Relaxed surfaces of Nb3Te4 (P63/m)

Miller indices refer to the conventional cell with roughly a = 10.7 Å, c = 3.6 Å. A slab's termination, or an adsorbate's site, needn't be the most stable one. Unless it was free, the lattice is the bulk crystal's, which may come from another functional.

A (10-10) slab (6 Nb and 8 Te atoms), relaxed in RPBE with the first 7 atoms held:
14
Lattice="3.6656 0 0 0 10.9381 0 0 0 22.6165" pbc="T T F"
Te 0.916 3.35 6.304
Nb 0.916 6.046 6.334
Te 2.749 7.628 7.71
Nb 2.749 4.774 7.977
Te 2.749 2.228 9.699
Te 0.916 5.469 10.259
Te 0.916 9.802 10.33
Nb 2.749 7.695 10.785
Nb 0.916 1.467 11.775
Nb 2.749 3.936 11.939
Nb 0.916 8.795 12.835
Te 2.749 6.728 13.455
Te 2.749 10.909 13.619
Te 0.916 3.211 13.943

A (10-10) slab with N added as an adsorbate (1 N, 12 Nb and 16 Te atoms), relaxed in RPBE with the first 20 atoms held:
29
Lattice="7.3311 0 0 0 10.9381 0 0 0 22.6165" pbc="T T F"
Te 0.916 3.259 6.176
Te 4.582 3.259 6.176
Te 2.749 0.015 6.529
Te 6.415 0.015 6.529
Te 2.749 6.758 6.665
Te 6.415 6.758 6.665
Nb 0.916 8.827 7.28
Nb 4.582 8.827 7.28
Nb 2.749 3.973 8.18
Nb 6.415 3.973 8.18
Nb 0.916 1.565 8.381
Nb 4.582 1.565 8.381
Nb 2.749 7.708 9.343
Nb 6.415 7.708 9.343
Te 0.916 9.802 9.787
Te 4.582 9.802 9.787
Te 0.916 5.469 9.857
Te 4.582 5.469 9.857
Te 2.749 2.228 10.417
Te 6.415 2.228 10.417
Nb 6.411 4.724 11.943
Nb 2.75 4.822 12.035
Te 2.747 7.701 12.26
Te 6.411 7.504 12.812
Te 0.902 3.412 13.7
Te 4.597 3.415 13.705
Nb 1.272 6.102 14.008
Nb 4.216 6.104 14.012
N 2.741 6.359 15.186
